Relaxed crystal structures

BaGe3 (I4/mmm), relaxed in r2SCAN:
{"group": "I4/mmm", "cell": {"a": 7.819, "c": 12.891}, "sites": [["Ba", "4d", 0, 0.5, 0.25], ["Ba", "4e", 0, 0, 0.1751], ["Ge", "8i", 0.3416, 0, 0], ["Ge", "16m", 0.181, 0.181, 0.4025]]}

SrSi3 (I4/mmm), relaxed in r2SCAN:
{"group": "I4/mmm", "cell": {"a": 7.345, "c": 12.164}, "sites": [["Sr", "4d", 0, 0.5, 0.25], ["Sr", "4e", 0, 0, 0.1809], ["Si", "8i", 0.3397, 0, 0], ["Si", "16m", 0.1896, 0.1896, 0.4034]]}

SrSn3 (I4/mmm), relaxed in r2SCAN:
{"group": "I4/mmm", "cell": {"a": 8.652, "c": 12.583}, "sites": [["Sr", "4d", 0, 0.5, 0.25], ["Sr", "4e", 0, 0, 0.1635], ["Sn", "8i", 0.3291, 0, 0], ["Sn", "16m", 0.1844, 0.1844, 0.3777]]}

BaSn3 (I4/mmm), relaxed in r2SCAN:
{"group": "I4/mmm", "cell": {"a": 8.696, "c": 13.483}, "sites": [["Ba", "4d", 0, 0.5, 0.25], ["Ba", "4e", 0, 0, 0.1693], ["Sn", "8i", 0.333, 0, 0], ["Sn", "16m", 0.1813, 0.1813, 0.3895]]}
